Relaxed point defects in SrCa2Ti2O7 (Cmc21)

Each is one defect in a periodic cell, named by the atoms that it adds and removes. Nearby atoms may have rearranged, and its site needn't be the most stable one. Unless it was free, the lattice is the bulk crystal's, which may come from another functional.

O in place of one Ca atom (Ca15O57Sr8Ti16, charge -1, atomic moments summing to 0.9 μB), loosely relaxed in r2SCAN:
96
Lattice="0 11.0458 0 -9.7035 2.7615 -5.4715 -9.7035 -2.7615 5.4715" pbc="T T T"
Sr -9.697 9.638 -5.466
O -11.475 5.435 -4.167
O -11.502 10.988 -4.177
O -7.818 5.549 -4.053
O -7.671 8.264 -4.064
O -7.918 11.019 -4.133
O -11.869 2.674 -4.033
O -7.568 2.682 -4.025
O -11.821 8.21 -4.012
O -13.609 9.944 -2.856
O -13.591 4.432 -2.842
Ca -13.329 12.315 -2.756
Sr -9.665 12.405 -2.796
O -9.726 3.91 -2.736
Ti -11.673 4.128 -2.706
Ti -7.639 4.113 -2.749
Ca -13.331 6.778 -2.695
Sr -9.701 6.897 -2.748
O -9.748 9.476 -2.702
Ti -11.706 9.648 -2.694
Ti -7.731 9.657 -2.743
O -5.845 9.931 -2.736
Ca -6.109 12.288 -2.668
Ca -6.121 6.808 -2.62
O -5.847 4.434 -2.385
O -11.515 5.589 -1.441
O -7.983 5.551 -1.361
O -7.939 11.063 -1.383
O -11.552 11.153 -1.443
O -11.942 2.826 -1.272
O -7.632 2.765 -1.325
O -7.596 8.303 -1.349
O -11.866 8.383 -1.278
O -13.793 0.905 -0.361
O -15.569 4.336 -0.166
O -5.799 1.054 -0.115
O -15.55 9.254 -0.106
O -3.877 9.346 -0.078
Sr -19.301 1.399 0.003
Ti -11.51 1.401 0.002
Ti -7.627 1.37 0.022
O -9.73 1.63 0.01
Ti -17.377 4.089 0.02
Ti -1.987 4.131 0.044
Sr -9.688 4.198 -0.024
Ca -6.114 4.259 -0.005
O -0.032 4.29 0.009
O -5.84 6.64 -0.043
O -13.588 6.67 -0.045
Ca -15.828 6.856 -0.027
Ti -11.722 6.886 0.038
Ti -7.747 6.904 0.012
O -9.728 7.12 0.022
Ti -17.345 9.685 -0.004
Sr -9.694 9.651 0.014
Ca -6.099 9.71 0.024
Ti -1.951 9.664 0.024
O -0.023 9.91 0.002
Ca -3.589 1.481 0.123
O -3.895 3.851 0.11
Ca -13.363 4.218 0.117
Ca -3.615 7.003 0.094
Ca -13.35 9.631 0.142
O -14.214 1.808 0.544
O -11.605 -0.042 1.254
O -7.945 0.008 1.336
O -11.545 5.45 1.288
O -11.911 2.649 1.425
O -7.5 2.73 1.383
O -7.881 5.513 1.367
O -7.609 8.286 1.372
O -11.853 8.196 1.464
O -5.826 -1.048 2.485
O -13.628 -1.091 2.6
O -9.764 3.903 2.622
O -13.614 4.415 2.652
Sr -9.69 6.931 2.742
O -9.759 9.516 2.733
Ti -11.693 -1.395 2.775
Ti -7.619 -1.383 2.782
Ca -13.354 1.272 2.826
Sr -9.698 1.349 2.774
Ca -6.094 1.32 2.85
Ti -11.694 4.116 2.758
Ti -7.751 4.126 2.772
Ca -13.324 6.781 2.841
Ca -6.112 6.765 2.777
O -5.859 4.382 2.865
O -11.591 0.063 4.043
O -11.49 5.563 4.019
O -7.628 8.234 4.039
O -7.881 0.042 4.063
O -7.793 2.784 4.097
O -8 5.515 4.086
O -11.875 2.823 4.186
O -11.888 8.36 4.169

O in place of one Ca atom (Ca15O57Sr8Ti16, charge -3, atomic moments summing to 0.9 μB), loosely relaxed in r2SCAN:
96
Lattice="0 11.0458 0 -9.7035 2.7615 -5.4715 -9.7035 -2.7615 5.4715" pbc="T T T"
O -11.476 5.414 -4.207
O -7.792 8.336 -4.178
O -11.509 10.943 -4.211
O -7.926 2.701 -4.137
O -8.031 11.055 -4.068
O -11.879 2.633 -3.985
O -7.805 5.591 -4.025
O -11.796 8.2 -3.999
Ca -6.062 7.036 -2.897
O -5.871 9.847 -2.887
Sr -9.68 1.449 -2.755
Ti -7.356 4.127 -2.829
O -13.619 4.413 -2.795
Ca -13.327 6.768 -2.765
Sr -9.664 6.836 -2.777
Ti -7.798 9.664 -2.782
O -13.601 9.998 -2.777
Ca -6.113 12.266 -2.822
O -9.752 3.998 -2.696
Ti -11.625 4.143 -2.718
Ti -11.709 9.679 -2.677
Ca -13.365 1.325 -2.552
O -9.742 9.401 -2.627
O -5.658 4.911 -2.147
O -11.594 5.652 -1.471
O -11.44 11.153 -1.493
O -7.464 2.747 -1.438
O -7.504 8.241 -1.423
O -7.859 11.01 -1.356
O -11.823 2.896 -1.259
O -7.919 5.489 -1.294
O -11.95 8.427 -1.232
O -13.49 1.079 -0.177
O -3.898 9.347 -0.179
O -9.656 1.625 -0.056
Sr -9.655 4.152 -0.051
Ti -7.752 6.902 -0.063
O -9.718 7.143 -0.119
Sr -19.29 1.397 0.033
Ti -11.707 1.398 0.01
Ti -7.704 1.402 -0.021
Ti -17.339 4.083 -0.037
Ti -2.017 4.155 0.008
Ca -15.825 6.889 0.005
Ti -11.69 6.933 0.014
Sr -0.024 6.864 -0.014
Ti -17.416 9.7 -0.011
Sr -9.7 9.695 0.012
Ca -6.12 9.728 0.022
Ti -1.987 9.664 0.024
O -5.804 1.044 0.053
Ca -3.603 1.477 0.147
O -15.512 4.283 0.114
Ca -13.283 4.289 0.051
Ca -6.094 4.315 0.079
O -13.567 6.678 0.114
Ca -3.632 7.026 0.101
O -15.604 9.262 0.103
Ca -13.419 9.813 0.121
O -3.905 3.839 0.232
O -5.852 6.709 0.243
O -11.414 5.426 1.239
O -11.506 -0.077 1.282
O -7.54 2.829 1.295
O -7.752 8.378 1.294
O -7.959 0.078 1.397
O -7.966 5.574 1.432
O -11.873 2.657 1.46
O -11.679 8.173 1.496
O -15.482 0.692 1.883
O -5.831 -1.126 2.432
O -13.578 -1.296 2.586
Ca -13.383 1.228 2.649
Ca -6.121 1.27 2.622
O -13.553 4.538 2.575
Ca -6.114 6.805 2.648
Sr -9.714 1.333 2.736
O -9.729 3.864 2.736
Ti -11.707 4.167 2.739
Sr -9.693 6.931 2.733
Ti -7.651 9.639 2.748
Ti -11.676 -1.398 2.784
Ti -7.758 4.141 2.761
O -5.84 4.453 2.78
Ca -13.325 6.888 2.77
O -9.718 9.557 2.864
O -11.701 0.117 3.996
O -7.61 2.68 4.009
O -11.502 5.595 3.983
O -7.593 8.15 3.967
O -7.785 -0.011 4.103
O -11.947 2.862 4.202
O -7.957 5.423 4.168
O -11.861 8.407 4.231
O -9.751 1.493 5.391
O -9.783 7.094 5.367

O in place of one Ti atom (Ca16O57Sr8Ti15, charge +2), loosely relaxed in r2SCAN:
96
Lattice="0 11.0458 0 -9.7035 2.7615 -5.4715 -9.7035 -2.7615 5.4715" pbc="T T T"
Sr -9.672 4.155 -5.287
O -11.834 2.795 -4.153
O -7.944 5.61 -4.171
O -11.754 8.348 -4.154
O -7.893 10.983 -4.161
O -11.486 5.582 -4.084
O -7.66 8.319 -4.106
O -11.482 11.107 -4.071
O -7.508 2.606 -4.03
O -13.665 4.498 -2.995
O -13.629 9.932 -2.942
Ca -6.054 12.16 -2.915
Ca -13.377 12.323 -2.919
Sr -9.721 1.417 -2.805
Ca -13.283 6.818 -2.804
Sr -9.711 6.862 -2.774
Ti -11.756 9.688 -2.751
Ti -11.784 4.105 -2.689
O -5.856 4.721 -2.709
Ca -6.097 7.113 -2.72
O -9.735 9.523 -2.666
Ti -7.808 9.68 -2.737
O -5.843 9.796 -2.682
O -9.932 3.918 -2.582
O -6.918 4.201 -1.997
O -7.802 5.144 -1.596
O -12.164 2.717 -1.399
O -11.898 8.268 -1.411
O -7.674 8.286 -1.354
O -7.832 11.145 -1.435
O -11.739 5.491 -1.323
O -11.684 11.029 -1.318
O -6.183 2.118 -0.789
O -9.675 1.711 -0.25
O -5.896 6.574 -0.282
O -9.646 6.913 -0.204
O -15.518 9.301 -0.069
Ti -11.866 1.382 0.006
Ca -3.537 1.553 0.045
O -15.529 3.934 -0.016
Ti -17.42 4.163 0.047
Sr -9.798 4.212 0.021
Ti -1.95 4.159 0.023
Ti -11.75 6.906 -0.014
Ca -3.632 6.948 -0.013
Sr -0.026 6.94 0.013
Ca -15.841 6.981 -0.022
O -3.906 9.357 0.047
Sr -9.787 9.624 -0.042
Ca -6.141 9.717 -0.027
Ti -2.02 9.665 -0.03
Ti -7.906 1.318 0.072
O -3.855 3.949 0.05
Ca -13.334 4.276 0.121
Ti -7.737 6.973 0.095
Ti -17.433 9.718 0.056
Ca -13.316 9.71 0.107
O -5.78 1.045 0.154
O -13.606 6.717 0.201
O -13.676 1.08 0.322
Ca -15.936 1.513 0.277
Ca -6.026 4.247 0.333
O -8.081 -0.034 1.292
O -7.659 2.748 1.327
O -11.764 2.815 1.3
O -7.88 5.486 1.271
O -11.644 8.329 1.298
O -11.409 0.07 1.389
O -11.487 5.581 1.401
O -7.592 8.215 1.406
O -5.878 -1.016 2.46
O -13.542 -1.163 2.557
O -13.58 4.426 2.628
O -9.718 3.968 2.739
Ti -11.705 4.131 2.737
O -5.826 4.401 2.702
Ca -13.3 6.829 2.678
Ti -11.619 9.652 2.746
Ti -7.702 -1.356 2.824
Ca -13.243 1.207 2.783
Ca -6.12 1.339 2.793
Sr -9.732 1.394 2.786
Ti -7.793 4.14 2.775
Sr -9.735 6.891 2.763
O -9.672 9.439 2.817
Ca -6.104 6.766 2.925
O -7.85 0.05 4.048
O -11.854 2.725 4.033
O -7.913 5.572 4.018
O -11.886 8.238 4.048
O -11.567 -0.035 4.123
O -7.59 2.817 4.083
O -11.549 5.48 4.14
O -7.454 8.375 4.167
O -9.711 1.6 5.382
O -9.693 7.134 5.428

O in place of one Ti atom (Ca16O57Sr8Ti15, charge -2), loosely relaxed in r2SCAN:
96
Lattice="0 11.0458 0 -9.7035 2.7615 -5.4715 -9.7035 -2.7615 5.4715" pbc="T T T"
Sr -9.701 4.139 -5.439
O -9.697 12.676 -5.41
O -8.012 5.482 -4.372
O -11.552 5.472 -4.224
O -11.48 10.944 -4.201
O -7.917 10.912 -4.195
O -7.312 2.513 -4.02
O -11.992 2.63 -4.021
O -11.937 8.187 -4.034
O -7.592 8.187 -4.01
O -13.678 4.52 -2.914
O -5.602 5.011 -2.853
Sr -9.652 6.716 -2.856
Sr -9.593 1.517 -2.753
O -9.94 3.934 -2.758
O -5.845 9.85 -2.775
O -13.59 9.984 -2.836
Ti -11.751 4.095 -2.711
O -9.739 9.333 -2.747
Ti -11.71 9.657 -2.688
Ti -7.829 9.668 -2.702
Ca -13.336 6.798 -2.64
Ca -5.991 7.239 -2.57
Ca -13.352 12.303 -2.565
Ca -6.143 12.268 -2.519
O -6.791 4.603 -2.076
O -7.654 5.735 -1.708
O -11.597 5.599 -1.465
O -11.482 11.122 -1.47
O -7.997 11.064 -1.452
O -12.008 2.837 -1.262
O -11.903 8.387 -1.274
O -7.654 2.671 -1.167
O -7.558 8.4 -1.22
O -17.218 11.181 -1.219
O -3.921 3.813 -0.191
Sr -9.649 4.122 -0.201
O -9.657 7.038 -0.167
O -15.506 9.202 -0.225
O -3.878 9.289 -0.154
O -5.835 0.988 -0.055
O -15.527 3.89 -0.141
O -13.645 0.991 -0.027
Ti -11.733 1.368 0.048
Ti -17.413 4.117 0.05
Ti -1.992 4.152 0.03
O -13.575 6.616 0.007
O -5.799 6.623 -0.013
Ti -11.673 6.864 0.003
Sr -9.739 9.626 -0.041
Ti -7.736 1.377 0.055
Ca -3.641 1.48 0.114
O -9.793 1.593 0.055
Ca -13.325 4.253 0.149
Ca -15.806 6.948 0.148
Ti -7.661 6.92 0.078
Ca -3.596 6.976 0.129
Ti -1.991 9.642 0.054
Ti -17.352 9.705 0.068
Ca -6.091 9.744 0.125
Ca -6.107 4.142 0.175
Ca -13.356 9.706 0.166
Ca -15.885 1.506 0.368
O -7.945 5.353 1.139
O -11.393 5.434 1.23
O -7.995 -0.218 1.256
O -11.527 -0.095 1.304
O -11.768 8.178 1.443
O -7.557 2.571 1.532
O -11.941 2.653 1.459
O -7.6 8.091 1.52
O -5.832 -1.102 2.572
O -5.837 4.461 2.588
O -13.513 4.607 2.572
O -13.618 -1.156 2.66
Sr -9.708 1.367 2.689
O -9.717 3.876 2.7
Ti -11.67 4.154 2.749
Sr -9.694 6.876 2.686
Ti -11.649 -1.407 2.789
Ti -7.703 -1.352 2.789
Ti -7.729 4.133 2.783
Ca -13.291 6.896 2.845
O -9.724 9.392 2.788
Ca -13.257 1.228 2.863
Ca -6.099 1.277 2.861
Ca -6.078 6.793 2.882
O -7.931 0.125 3.927
O -7.967 5.618 3.928
O -11.495 0.06 4.002
O -11.429 5.6 4.002
O -11.925 2.867 4.151
O -7.557 2.921 4.201
O -11.869 8.365 4.208
O -9.78 1.668 5.402
Sr -9.692 4.173 5.415

O in place of one Ti atom (Ca16O57Sr8Ti15, charge -4), loosely relaxed in r2SCAN:
96
Lattice="0 11.0458 0 -9.7035 2.7615 -5.4715 -9.7035 -2.7615 5.4715" pbc="T T T"
O -9.752 7.155 -5.439
Sr -9.604 4.154 -5.346
O -11.543 5.448 -4.201
O -7.861 5.569 -4.222
O -11.491 10.944 -4.195
O -7.987 10.913 -4.221
O -7.625 2.527 -4.07
O -12.015 2.611 -3.977
O -11.918 8.18 -4.004
O -7.483 8.236 -4.022
O -13.691 4.544 -2.937
Sr -9.615 1.51 -2.763
O -9.98 3.927 -2.753
Sr -9.634 6.722 -2.781
O -13.598 9.96 -2.835
O -5.871 10.069 -2.754
Ti -11.783 4.103 -2.675
Ca -13.351 6.813 -2.66
O -9.746 9.324 -2.744
Ti -11.657 9.652 -2.675
Ti -7.716 9.704 -2.731
Ca -6.137 1.461 -2.592
O -5.726 3.905 -2.629
Ca -6.159 6.906 -2.563
Ca -13.363 12.269 -2.549
O -11.593 5.637 -1.466
O -11.441 11.137 -1.475
O -8.025 11.107 -1.454
O -7.871 5.709 -1.378
O -7.666 2.729 -1.207
O -12.042 2.867 -1.221
O -11.921 8.403 -1.235
O -7.558 8.438 -1.242
O -2.173 11.135 -1.218
O -15.527 3.916 -0.263
Ca -6.192 4.265 -0.276
Sr -9.616 4.159 -0.204
O -13.613 0.92 -0.14
O -5.852 1.015 -0.094
O -3.906 3.828 -0.112
O -5.795 6.642 -0.058
O -15.538 9.277 -0.113
O -3.901 9.312 -0.143
Ti -7.738 1.405 0.002
Ti -17.384 4.119 0.032
O -13.61 6.625 0.028
Ti -11.71 6.871 0.036
Ti -7.733 6.9 -0.01
Ca -15.841 6.972 0
O -9.724 7.154 -0.008
Ti -17.416 9.676 0.029
Sr -9.706 9.678 -0.035
O -0.059 9.92 0.001
Ti -11.747 1.376 0.063
Ca -3.658 1.482 0.141
O -9.793 1.628 0.055
Ti -1.981 4.137 0.07
Ca -3.616 6.99 0.145
Ca -6.11 9.748 0.124
Ti -1.995 9.655 0.064
Ca -13.379 4.235 0.223
Ca -13.345 9.677 0.192
Ca -15.848 1.406 0.476
O -11.434 5.397 1.215
O -11.525 -0.1 1.32
O -7.992 -0.119 1.309
O -7.891 5.434 1.278
O -11.96 2.64 1.48
O -7.533 2.651 1.475
O -11.814 8.144 1.5
O -7.556 8.186 1.517
O -14.793 2.359 2.222
O -5.822 -1.043 2.566
O -13.567 4.657 2.617
O -13.561 -1.221 2.684
Sr -9.686 1.386 2.702
O -9.748 3.897 2.674
Ti -7.728 4.137 2.731
Sr -9.701 6.849 2.665
Ti -7.682 -1.386 2.773
Ca -6.121 1.293 2.828
Ti -11.724 4.159 2.765
Ca -6.113 6.784 2.84
O -9.714 9.363 2.77
Ti -11.617 9.598 2.822
Ca -13.171 1.118 2.908
O -5.845 4.448 2.863
Ca -13.368 6.93 2.893
O -11.435 0.042 4.046
O -7.97 0.085 4.003
O -11.464 5.602 4.009
O -8.009 5.596 3.976
O -11.895 2.872 4.19
O -7.683 2.884 4.174
O -7.496 8.395 4.22
Sr -9.709 4.141 5.404

O in place of one Ti atom (Ca16O57Sr8Ti15, charge +1, atomic moments summing to 0.9 μB), loosely relaxed in r2SCAN:
96
Lattice="0 11.0458 0 -9.7035 2.7615 -5.4715 -9.7035 -2.7615 5.4715" pbc="T T T"
Sr -9.674 4.151 -5.279
O -11.859 2.785 -4.167
O -7.951 5.606 -4.19
O -11.758 8.349 -4.153
O -7.9 10.973 -4.169
O -11.477 5.578 -4.089
O -7.665 8.307 -4.097
O -11.478 11.105 -4.07
O -7.509 2.585 -4.026
O -13.671 4.507 -2.99
O -13.629 9.948 -2.929
Ca -6.057 12.156 -2.911
Ca -13.379 12.331 -2.929
Sr -9.722 1.431 -2.808
Ca -13.288 6.793 -2.814
Sr -9.705 6.833 -2.774
Ti -11.761 4.085 -2.688
O -5.82 4.719 -2.686
Ca -6.097 7.107 -2.714
O -9.737 9.508 -2.66
Ti -11.758 9.686 -2.749
Ti -7.815 9.677 -2.739
O -5.843 9.798 -2.698
O -9.952 3.904 -2.573
O -6.933 4.251 -1.995
O -7.765 5.241 -1.583
O -12.184 2.699 -1.393
O -11.908 8.264 -1.414
O -7.839 11.151 -1.447
O -11.736 5.489 -1.321
O -7.661 8.301 -1.339
O -11.677 11.021 -1.311
O -6.185 2.127 -0.798
O -9.674 1.714 -0.25
O -5.877 6.6 -0.234
O -9.645 6.929 -0.208
O -15.518 9.284 -0.077
Ti -11.877 1.382 0.004
O -15.528 3.931 -0.017
Sr -9.787 4.218 0.003
Ti -1.938 4.161 0.022
Ti -11.745 6.9 -0.019
Ca -3.629 6.948 -0.009
Sr -0.024 6.941 0.006
Ca -15.842 6.974 -0.014
O -3.909 9.337 0.027
Sr -9.788 9.62 -0.04
Ca -6.139 9.711 -0.025
Ti -2.027 9.673 -0.026
O -5.786 1.035 0.133
Ti -7.904 1.319 0.069
Ca -3.548 1.564 0.075
O -3.852 3.949 0.058
Ti -17.427 4.149 0.054
Ca -13.336 4.276 0.108
Ti -7.721 6.971 0.102
Ti -17.431 9.722 0.059
Ca -13.319 9.702 0.107
O -13.605 6.713 0.201
O -13.683 1.061 0.329
Ca -15.941 1.515 0.324
Ca -6.023 4.254 0.329
O -8.086 -0.041 1.282
O -7.654 2.738 1.328
O -11.77 2.814 1.295
O -7.89 5.48 1.263
O -11.644 8.329 1.295
O -11.405 0.069 1.395
O -11.477 5.582 1.397
O -7.6 8.209 1.422
O -5.879 -1.012 2.445
O -13.544 -1.169 2.551
O -13.58 4.441 2.614
O -9.719 3.955 2.737
Ti -11.706 4.131 2.735
O -5.824 4.417 2.686
Ca -13.3 6.826 2.674
Ti -11.618 9.65 2.746
Ti -7.7 -1.354 2.828
Ca -13.244 1.196 2.792
Ca -6.109 1.345 2.794
Sr -9.731 1.4 2.782
Ti -7.783 4.143 2.78
Sr -9.733 6.887 2.762
O -9.672 9.434 2.825
Ca -6.1 6.764 2.924
O -7.856 0.062 4.032
O -11.878 2.726 4.028
O -7.921 5.572 4.008
O -11.889 8.234 4.042
O -11.572 -0.037 4.124
O -7.58 2.824 4.084
O -11.544 5.477 4.135
O -7.438 8.386 4.179
O -9.723 1.625 5.364
O -9.692 7.135 5.419

O in place of one Ti atom (Ca16O57Sr8Ti15, charge -1, atomic moments summing to 0.9 μB), loosely relaxed in r2SCAN:
96
Lattice="0 11.0458 0 -9.7035 2.7615 -5.4715 -9.7035 -2.7615 5.4715" pbc="T T T"
Sr -9.691 4.142 -5.402
O -9.689 12.672 -5.397
O -7.981 5.507 -4.33
O -11.564 5.484 -4.21
O -7.909 10.945 -4.16
O -11.496 10.954 -4.185
O -11.967 2.645 -4.021
O -7.311 2.563 -4.034
O -11.933 8.19 -4.041
O -7.61 8.208 -4.016
O -5.609 5.022 -2.971
O -13.677 4.522 -2.914
O -13.601 9.975 -2.852
Sr -9.687 6.748 -2.836
Sr -9.612 1.538 -2.729
O -9.935 3.974 -2.733
Ti -11.757 4.105 -2.704
O -9.744 9.35 -2.747
Ti -11.729 9.656 -2.694
Ti -7.844 9.68 -2.697
O -5.85 9.839 -2.748
Ca -13.334 6.802 -2.638
Ca -5.984 7.304 -2.59
Ca -13.348 12.308 -2.599
Ca -6.144 12.27 -2.538
O -6.657 4.534 -2.18
O -7.533 5.522 -1.832
O -11.509 11.11 -1.456
O -11.627 5.597 -1.443
O -7.987 11.059 -1.432
O -12.001 2.827 -1.27
O -11.899 8.375 -1.278
O -7.659 2.709 -1.151
O -7.587 8.36 -1.236
O -3.926 3.817 -0.218
Sr -9.688 4.107 -0.152
O -5.839 6.558 -0.171
O -9.624 6.996 -0.196
O -15.512 9.214 -0.204
O -5.842 1.01 -0.059
O -15.529 3.908 -0.134
O -3.885 9.294 -0.134
O -13.649 0.997 -0.017
Ti -11.737 1.372 0.043
Ti -1.998 4.151 0.024
Ti -11.695 6.865 0.013
Sr -9.761 9.645 -0.035
Ti -7.742 1.394 0.052
Ca -3.639 1.473 0.101
O -9.793 1.574 0.053
Ti -17.42 4.145 0.059
Ca -13.322 4.256 0.138
O -13.578 6.636 0.055
Ti -7.689 6.947 0.115
Ca -15.819 6.962 0.146
Ca -3.624 6.962 0.102
Ti -1.999 9.644 0.056
Ti -17.368 9.722 0.083
Ca -6.099 9.771 0.108
Ca -15.884 1.51 0.205
Ca -6.099 4.115 0.245
Ca -13.355 9.704 0.178
O -7.933 5.345 1.128
O -7.984 -0.211 1.27
O -11.541 -0.08 1.327
O -11.4 5.453 1.255
O -11.931 2.671 1.447
O -11.735 8.192 1.433
O -7.561 2.569 1.544
O -7.559 8.081 1.518
O -5.839 -1.1 2.614
O -5.842 4.456 2.599
O -13.515 4.598 2.58
O -13.608 -1.175 2.67
Sr -9.704 1.37 2.702
O -9.718 3.885 2.694
Sr -9.707 6.88 2.732
Ti -7.719 -1.34 2.792
Ca -13.216 1.201 2.835
Ti -7.746 4.132 2.792
Ti -11.672 4.153 2.754
Ca -13.291 6.909 2.832
O -9.71 9.396 2.774
Ti -11.639 9.631 2.796
Ca -6.095 1.285 2.875
Ca -6.076 6.788 2.945
O -7.966 5.605 3.948
O -11.489 0.046 4.017
O -7.921 0.102 3.97
O -11.439 5.588 4.025
O -11.914 2.857 4.144
O -7.571 2.916 4.199
O -11.852 8.349 4.202
O -7.531 8.392 4.226
O -9.774 1.655 5.416
Sr -9.697 4.174 5.435

O in place of one Ti atom (Ca16O57Sr8Ti15, charge -3, atomic moments summing to 0.9 μB), loosely relaxed in r2SCAN:
96
Lattice="0 11.0458 0 -9.7035 2.7615 -5.4715 -9.7035 -2.7615 5.4715" pbc="T T T"
Sr -9.619 4.167 -5.351
O -9.751 12.695 -5.428
O -11.519 5.471 -4.197
O -7.867 5.55 -4.233
O -7.959 10.946 -4.213
O -11.494 10.966 -4.191
O -7.396 2.592 -4.105
O -12.026 2.643 -4.017
O -11.87 8.202 -4.021
O -7.493 8.226 -4.015
O -13.673 4.546 -2.904
Sr -9.6 1.479 -2.765
O -9.947 3.886 -2.787
Sr -9.649 6.767 -2.805
O -13.583 9.957 -2.842
O -5.839 10.056 -2.81
Ti -11.745 4.115 -2.693
Ca -13.344 6.824 -2.657
O -9.718 9.364 -2.742
Ti -11.663 9.656 -2.69
Ti -7.699 9.696 -2.702
Ca -6.192 6.838 -2.597
Ca -13.338 12.277 -2.596
Ca -6.132 1.437 -2.532
O -5.711 3.932 -2.154
O -11.545 5.625 -1.452
O -11.446 11.139 -1.483
O -7.913 5.727 -1.395
O -7.973 11.113 -1.444
O -12.011 2.863 -1.258
O -11.904 8.406 -1.254
O -7.517 8.432 -1.257
O -7.634 2.773 -1.176
O -15.504 3.852 -0.188
Sr -9.612 4.158 -0.229
O -15.522 9.263 -0.235
O -13.617 0.966 -0.146
O -3.901 3.857 -0.055
O -3.908 9.299 -0.131
O -5.835 1.036 -0.038
Ti -11.73 1.381 0.026
Ti -7.728 1.426 0.024
Ca -15.872 1.464 0.041
O -9.779 1.619 0.029
O -0.026 4.41 -0.01
O -13.607 6.618 -0.041
O -5.819 6.612 0.004
Ti -11.692 6.894 0.03
Ti -7.741 6.872 -0.009
O -9.751 7.19 0.007
Sr -9.71 9.695 -0.05
Ca -3.637 1.505 0.146
Ti -17.39 4.119 0.051
Ti -1.978 4.142 0.058
Ca -6.166 4.241 0.135
Ca -15.82 6.983 0.107
Ca -3.62 6.985 0.12
Ti -17.374 9.689 0.053
Ca -6.105 9.747 0.134
Ti -1.998 9.667 0.064
Ca -13.34 4.268 0.161
Ca -13.356 9.706 0.155
O -11.526 -0.065 1.308
O -7.975 -0.111 1.304
O -11.466 5.432 1.258
O -7.987 5.443 1.284
O -11.96 2.662 1.443
O -7.581 2.628 1.514
O -11.884 8.173 1.487
O -7.577 8.214 1.48
O -15.204 1.974 2.237
O -13.623 4.509 2.64
O -5.858 4.472 2.632
O -13.59 -1.108 2.66
O -5.832 -1.084 2.671
Sr -9.681 1.361 2.707
O -9.762 3.868 2.73
Sr -9.702 6.882 2.692
O -9.749 9.408 2.744
Ti -7.733 9.653 2.736
Ca -13.106 1.179 2.836
Ca -6.111 1.279 2.834
Ti -11.701 4.145 2.759
Ti -7.742 4.145 2.783
Ca -6.11 6.806 2.8
Ti -11.67 9.606 2.802
Ca -13.353 6.827 2.879
O -11.475 0.049 4.047
O -7.947 0.069 4.013
O -11.485 5.587 4.012
O -8 5.582 3.986
O -11.907 2.837 4.165
O -7.567 2.89 4.192
O -11.903 8.364 4.213
O -7.584 8.358 4.168
Sr -9.703 4.161 5.438

Sr in place of one O atom (Ca16O55Sr9Ti16, charge +4), loosely relaxed in r2SCAN:
96
Lattice="0 11.0458 0 -9.7035 2.7615 -5.4715 -9.7035 -2.7615 5.4715" pbc="T T T"
O -9.747 6.997 -5.375
Sr -9.744 9.645 -5.438
O -9.661 12.686 -5.309
O -7.736 5.358 -4.164
O -11.918 2.761 -4.106
O -11.641 5.527 -4.111
O -11.947 8.27 -4.099
O -7.887 10.946 -4.131
O -11.57 11.038 -4.1
O -7.745 8.164 -4.005
O -7.216 2.739 -3.824
Ca -6.02 11.75 -3.042
O -9.818 3.888 -2.865
Ti -8.092 4.152 -2.761
O -13.684 4.46 -2.823
O -5.807 9.572 -2.751
Ca -13.331 12.317 -2.83
Ti -11.878 4.145 -2.705
Sr -9.802 6.94 -2.695
O -9.78 9.501 -2.718
Ti -11.833 9.638 -2.732
Ti -7.905 9.609 -2.721
O -13.656 9.962 -2.717
Sr -9.765 12.314 -2.732
Ca -6.127 7.13 -2.631
Ca -13.313 6.812 -2.536
Sr -5.446 3.144 -1.889
O -7.84 5.591 -1.543
O -7.845 11.093 -1.462
O -11.948 2.738 -1.398
O -11.526 5.466 -1.363
O -11.835 8.277 -1.364
O -7.704 8.366 -1.26
O -11.636 11.055 -1.346
O -7.682 3.031 -1.196
O -5.786 1.267 -0.398
O -3.948 3.941 -0.26
Ti -11.656 1.401 -0.054
Ca -15.796 1.518 -0.145
O -9.658 1.557 -0.086
O -5.839 6.63 -0.145
Ca -3.609 6.981 -0.071
O -3.892 9.407 -0.058
Ca -6.135 9.8 -0.122
Ca -3.551 1.434 0.043
Ti -7.694 1.462 -0.044
O -15.557 3.973 -0.046
Ti -17.45 4.116 0.05
Ti -1.982 4.14 0.031
O -13.569 6.571 -0.033
Ca -15.804 6.89 -0.01
Ti -11.71 6.916 0.042
Ti -7.722 6.917 0.032
O -9.698 7.035 0.012
O -15.523 9.297 0.012
Ti -17.434 9.7 0.049
Sr -9.72 9.685 0.005
Ti -2.003 9.681 0.035
Ca -13.306 4.186 0.139
Sr -9.709 4.185 0.077
Ca -13.311 9.829 0.082
O -13.576 1.238 0.348
Ca -6.046 4.409 0.593
O -7.734 -0.01 1.297
O -11.599 2.835 1.325
O -11.417 0.039 1.374
O -7.865 5.524 1.383
O -11.542 5.569 1.428
O -11.846 8.302 1.354
O -7.496 8.25 1.429
O -7.52 2.707 1.473
O -13.602 -1.068 2.598
Ca -12.794 1.436 2.607
Ti -7.678 -1.362 2.697
Sr -9.588 1.383 2.702
O -9.659 3.995 2.732
O -13.553 4.194 2.736
Sr -9.69 6.926 2.747
O -9.68 9.476 2.69
Ti -11.642 9.66 2.722
Ti -11.617 4.173 2.761
Ca -13.236 6.734 2.79
O -5.813 -1.095 2.926
Ca -6.161 1.303 2.893
Ti -7.79 4.149 2.863
O -5.83 4.44 2.858
Ca -6.146 6.834 2.931
O -11.527 0.005 4.075
O -7.936 0.05 4.067
O -11.658 2.78 4.114
O -11.484 5.544 4.118
O -7.946 5.593 4.129
O -11.794 8.299 4.094
O -7.682 2.809 4.209
O -7.611 8.33 4.216
Sr -9.756 -1.336 5.362
